Relaxed crystal structures

Ca2InRuO6 (C2/m), relaxed in r2SCAN:
{"group": "C2/m", "cell": {"a": 9.556, "b": 5.586, "c": 5.591, "beta": 124.5}, "sites": [["Ca", "4i", 0.2477, 0, 0.7249], ["In", "2a", 0, 0, 0], ["Ru", "2d", 0, 0.5, 0.5], ["O", "4i", 0.2659, 0, 0.1556], ["O", "8j", 0.063, 0.2579, 0.3263]]}

Ca2InOsO6 (P21/c), relaxed in r2SCAN:
{"group": "P2_1/n", "cell": {"a": 5.475, "b": 5.692, "c": 7.852, "beta": 90.12}, "sites": [["Ca", "4e", 0.9842, 0.0584, 0.2486], ["In", "2c", 0, 0.5, 0], ["Os", "2b", 0.5, 0, 0], ["O", "4e", 0.1064, 0.4598, 0.2623], ["O", "4e", 0.6828, 0.2872, 0.0588], ["O", "4e", 0.2083, 0.1887, 0.9478]]}

Sr2CaIrO6 (P21/c), relaxed in r2SCAN:
{"group": "P2_1/n", "cell": {"a": 5.751, "b": 5.856, "c": 8.176, "beta": 90.33}, "sites": [["Sr", "4e", 0.9901, 0.0437, 0.2497], ["Ca", "2c", 0, 0.5, 0], ["Ir", "2b", 0.5, 0, 0], ["O", "4e", 0.0786, 0.4768, 0.2716], ["O", "4e", 0.686, 0.2687, 0.0445], ["O", "4e", 0.2311, 0.19, 0.9609]]}

Ca2TiTcO6 (P21/c), relaxed in r2SCAN:
{"group": "P2_1/n", "cell": {"a": 5.385, "b": 5.507, "c": 7.679, "beta": 90.01}, "sites": [["Ca", "4e", 0.9897, 0.048, 0.2503], ["Ti", "2c", 0, 0.5, 0], ["Tc", "2b", 0.5, 0, 0], ["O", "4e", 0.0822, 0.4776, 0.2471], ["O", "4e", 0.707, 0.2968, 0.0425], ["O", "4e", 0.2014, 0.2091, 0.9564]]}

Ca2TaMoO6 (P21/c), relaxed in r2SCAN:
{"group": "P2_1/n", "cell": {"a": 5.476, "b": 5.66, "c": 7.846, "beta": 90.25}, "sites": [["Ca", "4e", 0.9879, 0.0525, 0.2519], ["Ta", "2c", 0, 0.5, 0], ["Mo", "2b", 0.5, 0, 0], ["O", "4e", 0.0954, 0.4663, 0.2434], ["O", "4e", 0.7058, 0.3055, 0.0465], ["O", "4e", 0.1918, 0.2104, 0.9473]]}

Ca2TiReO6 (P21/c), relaxed in r2SCAN:
{"group": "P2_1/n", "cell": {"a": 5.39, "b": 5.52, "c": 7.697, "beta": 89.97}, "sites": [["Ca", "4e", 0.9901, 0.0481, 0.2502], ["Ti", "2c", 0, 0.5, 0], ["Re", "2b", 0.5, 0, 0], ["O", "4e", 0.0808, 0.4776, 0.2475], ["O", "4e", 0.7056, 0.2972, 0.0419], ["O", "4e", 0.2009, 0.2083, 0.957]]}

Ca2RhOsO6 (P21/c), relaxed in r2SCAN:
{"group": "P2_1/n", "cell": {"a": 5.35, "b": 5.573, "c": 7.673, "beta": 89.39}, "sites": [["Ca", "4e", 0.9825, 0.0628, 0.2485], ["Rh", "2c", 0, 0.5, 0], ["Os", "2b", 0.5, 0, 0], ["O", "4e", 0.1023, 0.4691, 0.2548], ["O", "4e", 0.6891, 0.2931, 0.0534], ["O", "4e", 0.2, 0.193, 0.9508]]}

Ca2AlOsO6 (P21/c), relaxed in r2SCAN:
{"group": "P2_1/n", "cell": {"a": 5.316, "b": 5.38, "c": 7.544, "beta": 89.95}, "sites": [["Ca", "4e", 0.9921, 0.0406, 0.2494], ["Al", "2c", 0, 0.5, 0], ["Os", "2b", 0.5, 0, 0], ["O", "4e", 0.0725, 0.4845, 0.2457], ["O", "4e", 0.7128, 0.2934, 0.0378], ["O", "4e", 0.2051, 0.2136, 0.9624]]}

Ca3IrO6 (R-3c), relaxed in r2SCAN:
{"group": "R-3c", "cell": {"a": 9.141, "c": 11.09}, "sites": [["Ca", "18e", 0.3442, 0, 0.25], ["Ir", "6b", 0, 0, 0], ["O", "36f", 0.1899, 0.0318, 0.0959]]}

Ca2NbWO6 (P21/c), relaxed in r2SCAN:
{"group": "P2_1/n", "cell": {"a": 5.453, "b": 5.655, "c": 7.841, "beta": 90.21}, "sites": [["Ca", "4e", 0.9883, 0.0518, 0.251], ["Nb", "2c", 0, 0.5, 0], ["W", "2b", 0.5, 0, 0], ["O", "4e", 0.0897, 0.4704, 0.2482], ["O", "4e", 0.7026, 0.2982, 0.0444], ["O", "4e", 0.1997, 0.2086, 0.9516]]}

CaMnTeO6 (P312), relaxed in r2SCAN:
{"group": "P312", "cell": {"a": 5.045, "c": 5.058}, "sites": [["Ca", "1a", 0, 0, 0], ["Mn", "1d", "1/3", "2/3", 0.5], ["Te", "1f", "2/3", "1/3", 0.5], ["O", "6l", 0.37, 0.996, 0.2903]]}

Ca2TiReO6 (P-1), relaxed in r2SCAN:
{"group": "P-1", "cell": {"a": 5.19, "b": 5.332, "c": 10.741, "alpha": 104.73, "beta": 76.4, "gamma": 120.61}, "sites": [["Ca", "2i", 0.5602, 0.9182, 0.2999], ["Ca", "2i", 0.0779, 0.451, 0.7886], ["Re", "2i", 0.7176, 0.8558, 0.9938], ["Ti", "2i", 0.1718, 0.3205, 0.4761], ["O", "2i", 0.9435, 0.9128, 0.1368], ["O", "2i", 0.5796, 0.1436, 0.1073], ["O", "2i", 0.3533, 0.5535, 0.1042], ["O", "2i", 0.457, 0.431, 0.6102], ["O", "2i", 0.0809, 0.6434, 0.6094], ["O", "2i", 0.8609, 0.0481, 0.608]]}

Ca2TiReO6 (P21/m), relaxed in r2SCAN:
{"group": "P2_1/m", "cell": {"a": 5.516, "b": 7.685, "c": 5.395, "beta": 90}, "sites": [["Ca", "2e", 0.0499, 0.25, 0.9883], ["Ca", "2e", 0.5448, 0.25, 0.5084], ["Re", "2c", 0, 0, 0.5], ["Ti", "2b", 0.5, 0, 0], ["O", "2e", 0.4776, 0.25, 0.0799], ["O", "2e", 0.9802, 0.25, 0.4194], ["O", "4f", 0.296, 0.0417, 0.7076], ["O", "4f", 0.2094, 0.9576, 0.2017]]}
